Relaxed structures from a DFT study of an adlayer of CO on Si-terminated C49-TiSi2(021) (axes a < c < b)

They can include metastable forms and reference structures, such as a clean host or a free molecule. Learned potentials proposed many of the starting structures, and made any amorphous part.

A slab (C18O18Si60Ti30), relaxed in rev-vdW-DF2 with the first 50 atoms held:
126
Lattice="11.7086 0 0 -1.6479 11.592 0 0 0 25" pbc="T T F"
Si 1.822 2.099 6
Si 10.859 4.418 6
Si 8.188 6.736 6
Si 5.517 9.055 6
Si 2.845 11.373 6
Si 8.806 2.053 6.371
Si 6.135 4.371 6.371
Si 3.464 6.689 6.371
Si 0.793 9.008 6.371
Si 9.83 11.326 6.371
Ti 7.108 0.096 7.026
Ti 4.437 2.414 7.026
Ti 1.766 4.732 7.026
Ti -0.906 7.051 7.026
Ti 8.132 9.369 7.026
Ti 11.299 2.226 7.299
Ti 8.627 4.544 7.299
Ti 5.956 6.863 7.299
Ti 3.285 9.181 7.299
Ti 0.614 11.499 7.299
Si 9.6 0.269 7.954
Si 6.929 2.587 7.954
Si 4.258 4.906 7.954
Si 1.586 7.224 7.954
Si -1.085 9.543 7.954
Si 4.876 0.222 8.325
Si 2.205 2.541 8.325
Si -0.466 4.859 8.325
Si 8.571 7.177 8.325
Si 5.9 9.496 8.325
Si 0.732 0.844 9.162
Si 9.77 3.162 9.162
Si 7.098 5.481 9.162
Si 4.427 7.799 9.162
Si 1.756 10.117 9.162
Si 7.717 0.797 9.533
Si 5.045 3.115 9.533
Si 2.374 5.434 9.533
Si -0.297 7.752 9.533
Si 8.74 10.07 9.533
Ti 3.347 1.158 10.188
Ti 0.676 3.477 10.188
Ti 9.713 5.795 10.188
Ti 7.042 8.114 10.188
Ti 4.371 10.432 10.188
Ti 10.209 0.97 10.46
Ti 7.538 3.289 10.46
Ti 4.866 5.607 10.46
Ti 2.195 7.926 10.46
Ti -0.476 10.244 10.46
Si 5.832 1.317 11.104
Si 3.138 3.636 11.102
Si 0.5 5.961 11.077
Si 9.521 8.293 11.092
Si 6.872 10.586 11.102
Si 1.048 1.242 11.528
Si 10.135 3.606 11.518
Si 7.482 5.926 11.496
Si 4.825 8.254 11.507
Si 2.129 10.52 11.514
Si 9.604 11.095 12.226
Si 8.659 1.907 12.308
Si 6.001 4.219 12.262
Si 3.361 6.543 12.274
Si 0.654 8.82 12.273
Si 10.325 6.505 12.624
Si 3.977 1.887 12.699
Si 1.235 4.22 12.729
Si 5.016 11.107 12.74
Si 7.702 8.749 12.774
Ti 8.522 4.51 13.422
Ti 5.937 6.835 13.403
Ti 3.323 9.098 13.487
Ti 0.645 11.444 13.548
Ti 6.454 2.053 13.599
Ti 11.167 2.337 13.574
Ti 3.772 4.359 13.563
Ti 1.153 6.677 13.572
Ti 10.216 9.074 13.622
Ti 7.501 11.345 13.652
Si 4.788 0.054 14.21
Si 2.038 2.394 14.184
Si 5.867 9.342 14.2
Si 11.003 4.947 14.29
Si 6.154 4.478 14.542
Si 8.736 7.067 14.494
Si 3.56 6.734 14.566
Si 9.918 11.499 14.646
Si 8.805 2.114 14.741
Si 0.903 8.992 14.707
C 11.084 3.005 15.512
C 8.149 4.575 15.462
C 1.314 6.092 15.537
C 5.704 6.623 15.471
C 3.724 8.866 15.51
C 6.124 2.42 15.594
C 3.886 4.442 15.622
C 10.233 9.17 15.636
C 7.171 10.903 15.638
C 0.816 11.429 15.553
C 10.212 6.188 15.725
C 2.042 2.517 16.014
C 3.62 11.542 15.986
C 8.015 7.797 16.106
C 11.477 0.242 16.501
O 8.096 4.635 16.646
O 1.387 5.735 16.645
O 5.665 6.585 16.648
C 1.079 8.759 16.628
C 8.736 2.025 16.719
O 5.944 2.561 16.747
O 11.017 3.248 16.672
O 3.914 8.804 16.671
O 0.899 11.407 16.731
O 3.941 4.476 16.787
O 10.264 9.226 16.814
O 7.028 10.717 16.786
O 10.38 6.228 16.894
O 3.902 11.508 17.099
O 2.046 2.554 17.162
O 7.885 7.961 17.232
O 11.284 0.541 17.586
O 1.254 8.356 17.677
O 8.428 1.757 17.779
C 6.671 4.278 19.532
O 6.037 5.218 19.528

A slab (C18O18Si60Ti30), relaxed in rev-vdW-DF2 with the first 50 atoms held:
126
Lattice="11.7086 0 0 -1.6479 11.592 0 0 0 25" pbc="T T F"
Si 1.822 2.099 6
Si 10.859 4.418 6
Si 8.188 6.736 6
Si 5.517 9.055 6
Si 2.845 11.373 6
Si 8.806 2.053 6.371
Si 6.135 4.371 6.371
Si 3.464 6.689 6.371
Si 0.793 9.008 6.371
Si 9.83 11.326 6.371
Ti 7.108 0.096 7.026
Ti 4.437 2.414 7.026
Ti 1.766 4.732 7.026
Ti -0.906 7.051 7.026
Ti 8.132 9.369 7.026
Ti 11.299 2.226 7.299
Ti 8.627 4.544 7.299
Ti 5.956 6.863 7.299
Ti 3.285 9.181 7.299
Ti 0.614 11.499 7.299
Si 9.6 0.269 7.954
Si 6.929 2.587 7.954
Si 4.258 4.906 7.954
Si 1.586 7.224 7.954
Si -1.085 9.543 7.954
Si 4.876 0.222 8.325
Si 2.205 2.541 8.325
Si -0.466 4.859 8.325
Si 8.571 7.177 8.325
Si 5.9 9.496 8.325
Si 0.732 0.844 9.162
Si 9.77 3.162 9.162
Si 7.098 5.481 9.162
Si 4.427 7.799 9.162
Si 1.756 10.117 9.162
Si 7.717 0.797 9.533
Si 5.045 3.115 9.533
Si 2.374 5.434 9.533
Si -0.297 7.752 9.533
Si 8.74 10.07 9.533
Ti 3.347 1.158 10.188
Ti 0.676 3.477 10.188
Ti 9.713 5.795 10.188
Ti 7.042 8.114 10.188
Ti 4.371 10.432 10.188
Ti 10.209 0.97 10.46
Ti 7.538 3.289 10.46
Ti 4.866 5.607 10.46
Ti 2.195 7.926 10.46
Ti -0.476 10.244 10.46
Si 5.808 1.333 11.098
Si 3.181 3.652 11.098
Si 0.486 5.977 11.107
Si 9.543 8.253 11.133
Si 6.868 10.604 11.091
Si 1.085 1.272 11.525
Si 10.18 3.576 11.466
Si 7.48 5.947 11.459
Si 4.806 8.247 11.518
Si 2.078 10.523 11.529
Si 0.584 8.784 12.236
Si 8.68 1.921 12.321
Si 6.061 4.251 12.312
Si 3.342 6.513 12.292
Si 9.662 11.16 12.322
Si 1.295 4.187 12.636
Si 7.665 8.832 12.713
Si 4.993 11.148 12.677
Si 3.911 1.908 12.75
Si 10.362 6.409 12.836
Ti 8.607 4.502 13.166
Ti 11.175 2.162 13.441
Ti 5.951 6.881 13.419
Ti 3.314 9.13 13.516
Ti 6.446 2.064 13.555
Ti 3.875 4.357 13.617
Ti 1.188 6.747 13.637
Ti 10.163 8.982 13.644
Ti 0.475 11.581 13.57
Ti 7.439 11.342 13.659
Si 5.809 9.415 14.142
Si 4.723 0.081 14.173
Si 1.98 2.589 14.266
Si 8.483 6.952 14.253
Si -0.302 4.703 14.512
Si 6.399 4.51 14.633
Si 8.775 2.259 14.698
Si 3.6 6.686 14.71
Si 0.88 9.162 14.657
Si 9.814 11.282 14.754
C 8.149 4.772 15.345
C 6.214 7.391 15.386
C 2.001 0.623 15.515
C 10.968 2.052 15.475
C 3.73 9.148 15.51
C 6.457 2.043 15.599
C 4.018 3.782 15.595
C 1.3 6.838 15.641
C 9.907 8.547 15.618
C 1.214 3.811 15.709
C 6.955 11.279 15.667
O 8.555 6.06 15.757
C 4.624 0.134 16.007
C 8.602 3.627 16.16
C 10.797 5.361 16.228
O 6.383 7.639 16.524
C 0.836 9.468 16.517
O 1.929 0.866 16.673
O 10.989 2.021 16.654
O 4.076 3.433 16.701
C 3.848 6.47 16.658
O 3.897 9.15 16.676
O 6.455 2.017 16.767
O 1.388 6.892 16.819
O 9.789 8.302 16.755
C 9.703 11.163 16.754
O 6.666 11.253 16.795
O 1.397 3.849 16.876
O 4.575 0.132 17.152
O 8.97 3.593 17.308
O 10.872 5.563 17.347
O 0.704 9.746 17.617
O 4.107 6.067 17.688
O 9.323 10.864 17.783
C 6.922 5.224 18.492
O 7.37 5.597 19.464

A slab (C20O20Si60Ti30), relaxed in rev-vdW-DF2 with the first 50 atoms held:
130
Lattice="11.7086 0 0 -1.6479 11.592 0 0 0 25" pbc="T T F"
Si 1.822 2.099 6
Si 10.859 4.418 6
Si 8.188 6.736 6
Si 5.517 9.055 6
Si 2.845 11.373 6
Si 8.806 2.053 6.371
Si 6.135 4.371 6.371
Si 3.464 6.689 6.371
Si 0.793 9.008 6.371
Si 9.83 11.326 6.371
Ti 7.108 0.096 7.026
Ti 4.437 2.414 7.026
Ti 1.766 4.732 7.026
Ti -0.906 7.051 7.026
Ti 8.132 9.369 7.026
Ti 11.299 2.226 7.299
Ti 8.627 4.544 7.299
Ti 5.956 6.863 7.299
Ti 3.285 9.181 7.299
Ti 0.614 11.499 7.299
Si 9.6 0.269 7.954
Si 6.929 2.587 7.954
Si 4.258 4.906 7.954
Si 1.586 7.224 7.954
Si -1.085 9.543 7.954
Si 4.876 0.222 8.325
Si 2.205 2.541 8.325
Si -0.466 4.859 8.325
Si 8.571 7.177 8.325
Si 5.9 9.496 8.325
Si 0.732 0.844 9.162
Si 9.77 3.162 9.162
Si 7.098 5.481 9.162
Si 4.427 7.799 9.162
Si 1.756 10.117 9.162
Si 7.717 0.797 9.533
Si 5.045 3.115 9.533
Si 2.374 5.434 9.533
Si -0.297 7.752 9.533
Si 8.74 10.07 9.533
Ti 3.347 1.158 10.188
Ti 0.676 3.477 10.188
Ti 9.713 5.795 10.188
Ti 7.042 8.114 10.188
Ti 4.371 10.432 10.188
Ti 10.209 0.97 10.46
Ti 7.538 3.289 10.46
Ti 4.866 5.607 10.46
Ti 2.195 7.926 10.46
Ti -0.476 10.244 10.46
Si 5.827 1.333 11.099
Si 3.168 3.645 11.097
Si 0.487 5.996 11.099
Si 9.525 8.271 11.14
Si 6.864 10.584 11.11
Si 1.124 1.301 11.504
Si 10.155 3.614 11.489
Si 7.474 5.926 11.509
Si 4.815 8.228 11.518
Si 2.134 10.562 11.504
Si 8.682 1.907 12.265
Si 6.028 4.224 12.274
Si 3.339 6.535 12.288
Si 0.68 8.889 12.321
Si 9.706 11.189 12.274
Si 1.248 4.213 12.655
Si 4.952 11.113 12.74
Si 3.942 1.883 12.758
Si 10.34 6.447 12.807
Si 7.66 8.829 12.812
Ti 11.229 2.183 13.374
Ti 8.592 4.453 13.398
Ti 3.233 9.091 13.431
Ti 5.943 6.883 13.527
Ti 0.587 11.573 13.477
Ti 6.456 2.089 13.576
Ti 3.856 4.354 13.574
Ti 1.153 6.723 13.607
Ti 10.177 9.038 13.607
Ti 7.497 11.315 13.582
Si 1.988 2.616 14.244
Si 4.788 0.089 14.264
Si 8.553 6.987 14.317
Si 5.712 9.525 14.388
Si 8.864 2.045 14.556
Si -0.378 4.788 14.563
Si 0.851 9.183 14.645
Si 9.932 11.448 14.562
Si 6.256 4.508 14.678
Si 3.539 6.609 14.707
C 8.504 3.922 15.385
C 2.187 0.433 15.513
C 11.015 2.073 15.453
C 3.927 3.616 15.479
C 6.052 7.34 15.513
C 3.024 8.806 15.453
C 6.546 1.961 15.614
C 0.951 6.928 15.634
C 7.738 11.228 15.643
C 1.187 3.905 15.687
C 10.052 9.166 15.675
C 9.14 6.511 16.119
C 5.107 10.296 16.149
C 3.704 11.239 16.073
C 10.446 5.46 16.239
O 10.982 2.082 16.627
O 3.971 3.181 16.565
O 8.412 3.855 16.588
O 3.035 8.693 16.636
O 2.168 0.662 16.655
C 3.55 6.322 16.665
O 6.08 7.504 16.674
O 6.603 1.937 16.777
O 1.358 3.954 16.849
C 6.329 4.663 16.761
O 0.892 7.006 16.799
O 9.95 9.229 16.829
O 7.858 11.203 16.798
O 3.164 11.474 17.107
O 8.63 6.806 17.157
O 5.536 10.083 17.233
O 10.732 5.113 17.337
O 3.408 5.846 17.686
O 6.058 4.848 17.845
C 0.826 9.663 17.925
O 0.975 9.629 19.047
C 0.21 0.514 19.197
C 8.617 2.166 19.281
O 8.05 3.034 19.74
O 0.29 1.4 19.9

A slab (C20O20Si60Ti30), relaxed in rev-vdW-DF2 with the first 50 atoms held:
130
Lattice="11.7086 0 0 -1.6479 11.592 0 0 0 25" pbc="T T F"
Si 1.822 2.099 6
Si 10.859 4.418 6
Si 8.188 6.736 6
Si 5.517 9.055 6
Si 2.845 11.373 6
Si 8.806 2.053 6.371
Si 6.135 4.371 6.371
Si 3.464 6.689 6.371
Si 0.793 9.008 6.371
Si 9.83 11.326 6.371
Ti 7.108 0.096 7.026
Ti 4.437 2.414 7.026
Ti 1.766 4.732 7.026
Ti -0.906 7.051 7.026
Ti 8.132 9.369 7.026
Ti 11.299 2.226 7.299
Ti 8.627 4.544 7.299
Ti 5.956 6.863 7.299
Ti 3.285 9.181 7.299
Ti 0.614 11.499 7.299
Si 9.6 0.269 7.954
Si 6.929 2.587 7.954
Si 4.258 4.906 7.954
Si 1.586 7.224 7.954
Si -1.085 9.543 7.954
Si 4.876 0.222 8.325
Si 2.205 2.541 8.325
Si -0.466 4.859 8.325
Si 8.571 7.177 8.325
Si 5.9 9.496 8.325
Si 0.732 0.844 9.162
Si 9.77 3.162 9.162
Si 7.098 5.481 9.162
Si 4.427 7.799 9.162
Si 1.756 10.117 9.162
Si 7.717 0.797 9.533
Si 5.045 3.115 9.533
Si 2.374 5.434 9.533
Si -0.297 7.752 9.533
Si 8.74 10.07 9.533
Ti 3.347 1.158 10.188
Ti 0.676 3.477 10.188
Ti 9.713 5.795 10.188
Ti 7.042 8.114 10.188
Ti 4.371 10.432 10.188
Ti 10.209 0.97 10.46
Ti 7.538 3.289 10.46
Ti 4.866 5.607 10.46
Ti 2.195 7.926 10.46
Ti -0.476 10.244 10.46
Si 5.835 1.335 11.116
Si 3.17 3.644 11.098
Si 0.498 5.98 11.093
Si 9.52 8.265 11.089
Si 6.861 10.6 11.07
Si 1.083 1.271 11.482
Si 10.133 3.585 11.501
Si 7.465 5.9 11.498
Si 4.804 8.247 11.498
Si 2.096 10.53 11.487
Si 8.657 1.891 12.31
Si 3.307 6.567 12.339
Si 0.672 8.785 12.332
Si 9.677 11.152 12.271
Si 6.031 4.217 12.38
Si 4.985 11.107 12.648
Si 1.291 4.198 12.673
Si 10.364 6.489 12.721
Si 7.643 8.834 12.685
Si 3.979 1.889 12.766
Ti 5.897 6.914 13.439
Ti 3.275 9.185 13.426
Ti 0.536 11.505 13.412
Ti 11.256 2.196 13.46
Ti 8.639 4.475 13.456
Ti 3.801 4.399 13.591
Ti 10.154 8.992 13.553
Ti 7.457 11.326 13.619
Ti 6.496 1.941 13.771
Ti 1.073 6.585 13.878
Si -0.609 4.677 14.132
Si 4.672 0.057 14.209
Si 2.079 2.423 14.211
Si 8.434 7.031 14.182
Si 5.807 9.392 14.16
Si 0.892 9.203 14.623
Si 9.859 11.39 14.569
Si 8.917 2.121 14.734
Si 6.293 4.596 14.701
Si 3.532 6.804 14.653
C 6.869 0.71 15.322
C 9.111 4.543 15.432
C 11.335 2.274 15.479
C 0.942 5.393 15.516
C 5.676 7.209 15.49
C 3.377 9.179 15.491
C 0.188 11.426 15.468
C 3.932 4.699 15.633
C 10.203 9.139 15.596
C 7.666 10.824 15.615
C 6.102 2.879 15.708
C 0.847 7.574 15.804
C 4.395 0.36 16.027
C 2.366 2.533 16.031
C 8.442 7.154 16.022
O 6.933 0.153 16.356
O 9.322 4.562 16.597
O 0.982 4.912 16.591
O 0.096 11.447 16.647
O 11.371 2.337 16.652
O 5.675 7.365 16.654
O 3.448 9.225 16.655
O 7.729 10.52 16.736
C 8.861 2.093 16.822
O 3.999 4.793 16.799
O 10.228 9.214 16.762
O 5.911 2.775 16.877
O 0.761 7.622 16.983
O 4.317 0.466 17.162
O 2.553 2.584 17.16
O 8.46 7.254 17.162
O 8.643 1.777 17.887
C 6.624 5.075 18.416
C 11.263 0.004 19.098
C 2.934 6.451 19.05
C 1.419 9.791 19.286
O 6.221 5.065 19.476
O 2.489 5.628 19.692
O 10.003 10.842 19.851
O 1.244 9.082 20.153

A slab (C20O20Si60Ti30), relaxed in rev-vdW-DF2 with the first 50 atoms held:
130
Lattice="11.7086 0 0 -1.6479 11.592 0 0 0 25" pbc="T T F"
Si 1.822 2.099 6
Si 10.859 4.418 6
Si 8.188 6.736 6
Si 5.517 9.055 6
Si 2.845 11.373 6
Si 8.806 2.053 6.371
Si 6.135 4.371 6.371
Si 3.464 6.689 6.371
Si 0.793 9.008 6.371
Si 9.83 11.326 6.371
Ti 7.108 0.096 7.026
Ti 4.437 2.414 7.026
Ti 1.766 4.732 7.026
Ti -0.906 7.051 7.026
Ti 8.132 9.369 7.026
Ti 11.299 2.226 7.299
Ti 8.627 4.544 7.299
Ti 5.956 6.863 7.299
Ti 3.285 9.181 7.299
Ti 0.614 11.499 7.299
Si 9.6 0.269 7.954
Si 6.929 2.587 7.954
Si 4.258 4.906 7.954
Si 1.586 7.224 7.954
Si -1.085 9.543 7.954
Si 4.876 0.222 8.325
Si 2.205 2.541 8.325
Si -0.466 4.859 8.325
Si 8.571 7.177 8.325
Si 5.9 9.496 8.325
Si 0.732 0.844 9.162
Si 9.77 3.162 9.162
Si 7.098 5.481 9.162
Si 4.427 7.799 9.162
Si 1.756 10.117 9.162
Si 7.717 0.797 9.533
Si 5.045 3.115 9.533
Si 2.374 5.434 9.533
Si -0.297 7.752 9.533
Si 8.74 10.07 9.533
Ti 3.347 1.158 10.188
Ti 0.676 3.477 10.188
Ti 9.713 5.795 10.188
Ti 7.042 8.114 10.188
Ti 4.371 10.432 10.188
Ti 10.209 0.97 10.46
Ti 7.538 3.289 10.46
Ti 4.866 5.607 10.46
Ti 2.195 7.926 10.46
Ti -0.476 10.244 10.46
Si 5.814 1.334 11.107
Si 3.159 3.649 11.096
Si 0.485 5.983 11.095
Si 9.541 8.252 11.113
Si 6.875 10.6 11.115
Si 1.101 1.281 11.511
Si 10.146 3.607 11.489
Si 7.491 5.914 11.497
Si 4.808 8.219 11.52
Si 2.106 10.541 11.511
Si 0.624 8.834 12.24
Si 8.687 1.875 12.298
Si 6.041 4.231 12.314
Si 3.327 6.507 12.27
Si 9.628 11.181 12.319
Si 3.911 1.9 12.74
Si 1.242 4.21 12.661
Si 7.684 8.791 12.749
Si 4.968 11.121 12.667
Si 10.358 6.442 12.809
Ti 11.19 2.172 13.379
Ti 8.614 4.457 13.395
Ti 5.965 6.823 13.467
Ti 3.286 9.124 13.498
Ti 0.548 11.59 13.515
Ti 6.436 2.04 13.587
Ti 3.814 4.357 13.576
Ti 1.172 6.767 13.606
Ti 10.21 9.025 13.584
Ti 7.342 11.236 13.87
Si 5.743 9.307 14.118
Si 4.72 0.081 14.211
Si 1.97 2.611 14.257
Si 8.567 6.979 14.317
Si 8.832 2.104 14.588
Si 6.255 4.489 14.631
Si -0.371 4.811 14.586
Si 9.925 11.435 14.605
Si 3.545 6.66 14.693
Si 0.883 9.173 14.662
C 1.944 0.508 15.516
C 10.961 2.087 15.464
C 3.946 3.753 15.537
C 8.456 4.07 15.454
C 6.171 7.298 15.452
C 3.657 9.094 15.488
C 6.166 11.05 15.502
C 6.466 2.174 15.641
C 1.177 6.844 15.616
C 10.199 9.033 15.613
C 1.157 3.879 15.699
C 8.304 11.046 15.782
C 4.649 0.22 16.049
C 9.147 6.567 16.142
C 10.502 5.565 16.255
O 10.956 2.106 16.638
O 3.986 3.394 16.644
O 8.467 3.978 16.636
C 3.724 6.425 16.642
O 6.235 7.558 16.592
C 1.041 9.473 16.595
O 5.66 11.054 16.56
O 1.856 0.74 16.669
O 3.817 9.079 16.655
O 6.486 2.217 16.803
O 1.212 6.904 16.794
O 10.223 9.053 16.782
O 1.349 3.927 16.858
O 8.395 10.956 16.955
O 4.58 0.352 17.184
O 8.661 6.875 17.183
O 10.852 5.309 17.357
O 3.846 6.004 17.688
O 1.198 9.781 17.674
C 6.523 4.86 18.526
C 8.52 1.395 18.87
C -1.14 11.445 19.425
O 6.992 4.612 19.527
O 7.974 1.036 19.797
O 11.604 0.703 19.859

A slab (C20O20Si60Ti30), relaxed in rev-vdW-DF2 with the first 50 atoms held:
130
Lattice="11.7086 0 0 -1.6479 11.592 0 0 0 25" pbc="T T F"
Si 1.822 2.099 6
Si 10.859 4.418 6
Si 8.188 6.736 6
Si 5.517 9.055 6
Si 2.845 11.373 6
Si 8.806 2.053 6.371
Si 6.135 4.371 6.371
Si 3.464 6.689 6.371
Si 0.793 9.008 6.371
Si 9.83 11.326 6.371
Ti 7.108 0.096 7.026
Ti 4.437 2.414 7.026
Ti 1.766 4.732 7.026
Ti -0.906 7.051 7.026
Ti 8.132 9.369 7.026
Ti 11.299 2.226 7.299
Ti 8.627 4.544 7.299
Ti 5.956 6.863 7.299
Ti 3.285 9.181 7.299
Ti 0.614 11.499 7.299
Si 9.6 0.269 7.954
Si 6.929 2.587 7.954
Si 4.258 4.906 7.954
Si 1.586 7.224 7.954
Si -1.085 9.543 7.954
Si 4.876 0.222 8.325
Si 2.205 2.541 8.325
Si -0.466 4.859 8.325
Si 8.571 7.177 8.325
Si 5.9 9.496 8.325
Si 0.732 0.844 9.162
Si 9.77 3.162 9.162
Si 7.098 5.481 9.162
Si 4.427 7.799 9.162
Si 1.756 10.117 9.162
Si 7.717 0.797 9.533
Si 5.045 3.115 9.533
Si 2.374 5.434 9.533
Si -0.297 7.752 9.533
Si 8.74 10.07 9.533
Ti 3.347 1.158 10.188
Ti 0.676 3.477 10.188
Ti 9.713 5.795 10.188
Ti 7.042 8.114 10.188
Ti 4.371 10.432 10.188
Ti 10.209 0.97 10.46
Ti 7.538 3.289 10.46
Ti 4.866 5.607 10.46
Ti 2.195 7.926 10.46
Ti -0.476 10.244 10.46
Si 5.828 1.332 11.116
Si 3.179 3.639 11.101
Si 0.507 5.978 11.091
Si 9.521 8.269 11.148
Si 6.879 10.563 11.136
Si 1.126 1.283 11.514
Si 10.164 3.62 11.508
Si 7.51 5.954 11.495
Si 4.807 8.273 11.476
Si 2.112 10.565 11.509
Si 8.689 1.913 12.28
Si 6.062 4.276 12.327
Si 3.349 6.552 12.275
Si 0.645 8.857 12.27
Si 9.713 11.177 12.303
Si 1.264 4.187 12.67
Si 10.362 6.429 12.69
Si 3.967 1.894 12.799
Si 7.672 8.749 12.833
Si 4.962 11.113 12.75
Ti 11.232 2.167 13.391
Ti 8.614 4.511 13.443
Ti 5.879 6.877 13.385
Ti 3.215 9.115 13.388
Ti 0.596 11.545 13.52
Ti 6.471 2.097 13.599
Ti 3.846 4.382 13.573
Ti 1.135 6.727 13.593
Ti 10.181 8.979 13.627
Ti 7.505 11.301 13.597
Si 4.833 0.076 14.296
Si 2.032 2.592 14.283
Si 5.728 9.462 14.359
Si 8.837 2.035 14.574
Si -0.212 4.7 14.592
Si 3.548 6.72 14.563
Si 9.952 11.387 14.604
Si 6.215 4.454 14.7
Si 0.809 9.124 14.702
C 7.285 5.998 14.789
Si 9.247 6.815 14.776
C 5.443 7.279 15.425
C 3.115 8.734 15.395
C 2.323 0.476 15.526
C 11.03 1.94 15.459
C 8.9 3.973 15.483
C 3.929 4.225 15.632
C 1.468 6.53 15.622
C 9.775 8.944 15.633
C 6.462 2.184 15.66
C 7.735 11.232 15.657
C 1.157 3.743 15.764
O 7.91 6.644 15.829
C 10.588 5.963 15.883
C 5.185 10.225 16.134
C 3.823 11.243 16.088
O 10.979 1.927 16.633
O 5.501 7.338 16.598
O 3.083 8.682 16.585
O 2.375 0.72 16.667
O 8.909 3.935 16.659
C 0.743 9.28 16.652
O 6.463 2.225 16.824
O 3.941 4.132 16.791
O 1.606 6.461 16.78
O 9.521 8.92 16.774
O 7.84 11.211 16.812
O 1.264 3.703 16.939
O 10.709 6.029 17.067
O 3.346 11.51 17.145
O 5.606 9.962 17.209
O 0.427 9.34 17.74
C 6.556 4.989 17.846
C 0.153 0.009 18.874
O 6.748 5.145 18.951
C 8.37 1.667 19.177
C 3.555 6.903 19.317
O 2.853 7.72 19.672
O 11.519 0.535 19.817
O 7.83 1.986 20.122

A slab (C20O20Si60Ti30), relaxed in rev-vdW-DF2 with the first 50 atoms held:
130
Lattice="11.7086 0 0 -1.6479 11.592 0 0 0 25" pbc="T T F"
Si 1.822 2.099 6
Si 10.859 4.418 6
Si 8.188 6.736 6
Si 5.517 9.055 6
Si 2.845 11.373 6
Si 8.806 2.053 6.371
Si 6.135 4.371 6.371
Si 3.464 6.689 6.371
Si 0.793 9.008 6.371
Si 9.83 11.326 6.371
Ti 7.108 0.096 7.026
Ti 4.437 2.414 7.026
Ti 1.766 4.732 7.026
Ti -0.906 7.051 7.026
Ti 8.132 9.369 7.026
Ti 11.299 2.226 7.299
Ti 8.627 4.544 7.299
Ti 5.956 6.863 7.299
Ti 3.285 9.181 7.299
Ti 0.614 11.499 7.299
Si 9.6 0.269 7.954
Si 6.929 2.587 7.954
Si 4.258 4.906 7.954
Si 1.586 7.224 7.954
Si -1.085 9.543 7.954
Si 4.876 0.222 8.325
Si 2.205 2.541 8.325
Si -0.466 4.859 8.325
Si 8.571 7.177 8.325
Si 5.9 9.496 8.325
Si 0.732 0.844 9.162
Si 9.77 3.162 9.162
Si 7.098 5.481 9.162
Si 4.427 7.799 9.162
Si 1.756 10.117 9.162
Si 7.717 0.797 9.533
Si 5.045 3.115 9.533
Si 2.374 5.434 9.533
Si -0.297 7.752 9.533
Si 8.74 10.07 9.533
Ti 3.347 1.158 10.188
Ti 0.676 3.477 10.188
Ti 9.713 5.795 10.188
Ti 7.042 8.114 10.188
Ti 4.371 10.432 10.188
Ti 10.209 0.97 10.46
Ti 7.538 3.289 10.46
Ti 4.866 5.607 10.46
Ti 2.195 7.926 10.46
Ti -0.476 10.244 10.46
Si 5.859 1.295 11.144
Si 6.896 10.558 11.148
Si 3.189 3.605 11.151
Si 0.522 5.927 11.151
Si 9.553 8.243 11.154
Si 1.11 1.307 11.474
Si 10.143 3.626 11.47
Si 7.472 5.946 11.472
Si 4.799 8.257 11.47
Si 2.131 10.573 11.467
Si 8.691 1.919 12.342
Si 5.998 4.231 12.311
Si 3.339 6.544 12.336
Si 0.673 8.869 12.338
Si 9.697 11.177 12.306
Si 4.013 1.769 12.74
Si 1.342 4.085 12.737
Si 10.386 6.404 12.741
Si 5.053 11.05 12.712
Si 7.703 8.723 12.764
Ti 11.24 2.219 13.326
Ti 8.568 4.543 13.327
Ti 5.894 6.862 13.328
Ti 3.231 9.172 13.325
Ti 0.569 11.492 13.324
Ti 6.486 2.067 13.677
Ti 3.809 4.34 13.708
Ti 1.139 6.684 13.703
Ti 10.183 9.003 13.692
Ti 7.512 11.32 13.713
Si 6.196 4.459 14.627
Si 9.922 11.384 14.614
Si 8.864 2.124 14.702
Si 2.712 2.152 14.744
C 9.973 3.598 14.742
Si 0.038 4.513 14.707
Si 3.531 6.734 14.68
Si 9.062 6.844 14.697
Si 0.868 9.092 14.685
Si 6.363 9.165 14.735
C 1.992 10.551 14.732
Si 3.77 11.476 14.659
C 0.91 1.287 14.766
C 7.294 5.916 14.763
C 4.612 8.218 14.761
C 6.526 2.369 15.7
C 4.027 4.446 15.739
C 1.299 6.861 15.73
C 10.271 9.231 15.724
C 7.901 11.481 15.715
O 1.37 1.945 15.938
O 10.443 4.266 15.915
O 7.769 6.596 15.922
O 5.046 8.896 15.926
O 2.529 11.195 15.9
C 5.01 11.12 16.123
C 3.679 1.511 16.336
C 1.083 3.978 16.276
C 10.106 6.322 16.276
C 7.346 8.607 16.336
O 6.533 2.493 16.87
O 4.131 4.463 16.908
O 1.364 6.914 16.903
O 10.295 9.327 16.894
O 8.076 11.525 16.882
O 5.341 11.284 17.212
O 3.94 1.661 17.444
O 1.401 4.135 17.368
O 10.406 6.474 17.372
O 7.626 8.745 17.439
C 9.191 2.559 17.642
C 1.337 9.572 17.729
C 4.072 7.16 17.751
C 6.964 5.315 18.384
C 0.845 0.545 18.488
O 9.317 2.795 18.743
O 4.265 7.405 18.841
O 1.665 9.689 18.808
O 0.395 1.302 19.202
O 7.559 5.687 19.275
